Relaxed structures: R-3 CaSnF6(01-12) on P63/mmc WSe2(0001)

2 cells of CaSnF6(01-12) on 6 of WSe2(0001), with [01-1-1] along [1-100]; the film is strained by −2.9% and −4.4% in the plane and +0.9% along its normal. The learned potential PET-MAD placed the film on the substrate, for up to three pairs of terminations. DFT then relaxed up to 6 Å on each side of the interface, with the rest of the substrate held and the rest of the film rigid, and the same atoms of each slab alone.

The interface (10 Ca, 60 F, 48 Se, 10 Sn and 24 W atoms), relaxed in r2SCAN+rVV10:
152
Lattice="0 5.7146 0 -9.8979 0 0 0 0 57.6" pbc="T T F"
Se -8.242 0.946 6.562
Se -4.942 0.946 6.562
Se -1.643 0.946 6.562
Se -9.892 3.803 6.562
Se -6.592 3.803 6.562
Se -3.293 3.803 6.562
W -9.894 1.898 8.225
W -6.595 1.898 8.225
W -3.296 1.898 8.225
W -8.245 4.755 8.225
W -4.945 4.755 8.225
W -1.646 4.755 8.225
Se -8.245 0.945 9.886
Se -4.945 0.945 9.886
Se -1.646 0.945 9.886
Se -9.894 3.803 9.886
Se -6.595 3.803 9.886
Se -3.296 3.803 9.886
Se -6.599 1.905 13.202
Se -3.299 1.905 13.202
Se 0 1.905 13.202
Se -8.248 4.762 13.202
Se -4.949 4.762 13.202
Se -1.65 4.762 13.202
W -8.248 0.952 14.868
W -4.949 0.952 14.868
W -1.65 0.952 14.868
W -6.599 3.81 14.868
W -3.299 3.81 14.868
W 0 3.81 14.868
Se -6.599 1.905 16.534
Se -3.299 1.905 16.534
Se 0 1.905 16.534
Se -8.248 4.762 16.534
Se -4.949 4.762 16.534
Se -1.65 4.762 16.534
Se -8.248 0.952 19.744
Se -4.949 0.952 19.744
Se -1.65 0.952 19.744
Se -6.599 3.81 19.744
Se -3.299 3.81 19.744
Se 0 3.81 19.744
W -6.599 1.905 21.41
W -3.299 1.905 21.41
W 0 1.905 21.41
W -8.248 4.762 21.41
W -4.949 4.762 21.41
W -1.65 4.762 21.41
Se -8.248 0.952 23.076
Se -4.949 0.952 23.076
Se -1.65 0.952 23.076
Se -6.599 3.81 23.076
Se -3.299 3.81 23.076
Se 0 3.81 23.076
Se -6.634 1.939 26.38
Se -3.336 1.94 26.364
Se -0.025 1.942 26.376
Se -8.279 4.797 26.379
Se -4.985 4.794 26.37
Se -1.677 4.797 26.368
W -8.279 0.984 28.049
W -4.981 0.984 28.037
W -1.684 0.992 28.029
W -6.63 3.845 28.046
W -3.33 3.845 28.032
W -0.032 3.846 28.044
Se -6.626 1.938 29.716
Se -3.335 1.939 29.695
Se -0.038 1.936 29.706
Se -8.282 4.795 29.712
Se -4.973 4.793 29.699
Se -1.684 4.813 29.694
F -1.826 3.151 32.239
F -6.436 5.018 32.47
F -3.643 5.702 32.609
F -9.083 3.31 32.74
F -4.442 3.023 32.956
F -8.748 0.327 33.13
Ca -0.548 1.662 33.554
Sn -2.928 4.12 33.56
Ca -5.359 1.087 33.672
Sn -7.811 4.409 33.752
F -1.391 5.295 33.941
F -6.911 2.688 34.074
F -2.317 2.594 34.649
F -6.679 5.51 34.938
F -3.867 4.841 35.152
F -8.924 4.253 35.369
F -9.87 1.626 35.726
F -4.858 1.764 35.742
F -2.398 1.151 36.914
F -6.351 3.816 36.881
F -1.416 3.822 36.877
F -7.398 1.229 36.965
Sn -5.719 2.067 37.485
Sn -0.77 2.067 37.485
Ca -8.193 4.925 37.483
Ca -3.244 4.925 37.483
F -5.027 0.342 38.125
F -0.078 0.342 38.125
F -9.062 2.997 38.121
F -4.113 2.997 38.121
F -6.476 2.394 39.278
F -1.527 2.394 39.278
F -7.438 5.245 39.59
F -2.489 5.245 39.59
F -8.88 1.587 40.745
F -3.931 1.587 40.745
F -9.807 4.652 40.754
F -4.858 4.652 40.754
Ca -5.719 2.717 41.381
Ca -0.77 2.717 41.381
Sn -8.193 5.574 41.384
Sn -3.244 5.574 41.384
F -6.587 0.789 42.019
F -1.638 0.789 42.019
F -7.502 3.848 42.023
F -2.553 3.848 42.023
F -8.951 0.186 43.176
F -4.002 0.186 43.176
F -4.963 3.037 43.488
F -0.014 3.037 43.488
F -6.406 5.094 44.643
F -1.457 5.094 44.643
F -7.332 2.444 44.653
F -2.383 2.444 44.653
Ca -8.193 0.509 45.279
Ca -3.244 0.509 45.279
Sn -5.719 3.366 45.282
Sn -0.77 3.366 45.282
F -5.068 1.623 45.914
F -0.119 1.623 45.914
F -9.054 4.281 45.907
F -4.105 4.281 45.907
F -6.556 3.702 47.036
F -1.607 3.702 47.036
F -7.588 0.821 47.453
F -2.639 0.821 47.453
F -9.021 2.919 48.519
F -4.072 2.919 48.519
F -5.014 0.184 48.565
F -0.066 0.184 48.565
Ca -5.919 3.988 49.127
Ca -0.97 3.988 49.127
Sn -8.385 1.174 49.236
Sn -3.436 1.174 49.236
F -6.733 2.085 49.803
F -1.784 2.085 49.803
F -7.672 5.144 49.878
F -2.723 5.144 49.878
F -9.241 1.572 50.907
F -4.292 1.572 50.907

The strained slab of R-3 CaSnF6(01-12) alone (10 Ca, 60 F and 10 Sn atoms), relaxed in r2SCAN+rVV10:
80
Lattice="0 5.7146 0 -9.8979 0 0 0 0 32" pbc="T T F"
F -1.875 3.198 6.644
F -6.494 5.031 6.923
F -3.738 5.688 6.999
F -9.122 3.339 7.183
F -4.481 3.003 7.43
F -8.793 0.348 7.635
Ca -0.582 1.713 8.019
Sn -2.98 4.147 7.968
Ca -5.393 1.073 8.148
Sn -7.85 4.418 8.214
F -1.465 5.357 8.337
F -6.957 2.69 8.526
F -2.332 2.662 9.094
F -6.716 5.502 9.414
F -3.907 4.885 9.566
F -8.971 4.242 9.827
F -0.016 1.626 10.19
F -4.896 1.773 10.21
F -7.444 1.227 11.427
F -2.443 1.151 11.37
F -6.394 3.817 11.351
F -1.459 3.825 11.35
Sn -5.764 2.065 11.948
Sn -0.815 2.065 11.948
Ca -8.239 4.923 11.946
Ca -3.29 4.923 11.946
F -5.073 0.339 12.588
F -0.124 0.339 12.588
F -9.107 2.995 12.584
F -4.158 2.995 12.584
F -6.522 2.392 13.741
F -1.573 2.392 13.741
F -7.483 5.243 14.053
F -2.534 5.243 14.053
F -8.925 1.585 15.208
F -3.976 1.585 15.208
F -9.852 4.65 15.217
F -4.903 4.65 15.217
Ca -5.764 2.715 15.844
Ca -0.815 2.715 15.844
Sn -8.239 5.572 15.847
Sn -3.29 5.572 15.847
F -6.633 0.787 16.482
F -1.684 0.787 16.482
F -7.547 3.846 16.486
F -2.598 3.846 16.486
F -8.996 0.184 17.639
F -4.047 0.184 17.639
F -5.009 3.035 17.951
F -0.06 3.035 17.951
F -7.377 2.442 19.116
F -2.428 2.442 19.116
F -6.451 5.092 19.106
F -1.502 5.092 19.106
Ca -8.239 0.507 19.742
Ca -3.29 0.507 19.742
Sn -5.764 3.364 19.745
Sn -0.815 3.364 19.745
F -5.114 1.621 20.377
F -0.165 1.621 20.377
F -9.1 4.279 20.37
F -4.151 4.279 20.37
F -6.601 3.699 21.499
F -1.652 3.699 21.499
F -7.633 0.818 21.916
F -2.684 0.818 21.916
F -5.06 0.182 23.028
F -0.111 0.182 23.028
F -9.067 2.917 22.982
F -4.118 2.917 22.982
Ca -5.964 3.986 23.59
Ca -1.015 3.986 23.59
Sn -8.431 1.172 23.699
Sn -3.482 1.172 23.699
F -6.778 2.083 24.266
F -1.829 2.083 24.266
F -7.717 5.141 24.341
F -2.768 5.141 24.341
F -9.287 1.57 25.37
F -4.338 1.57 25.37
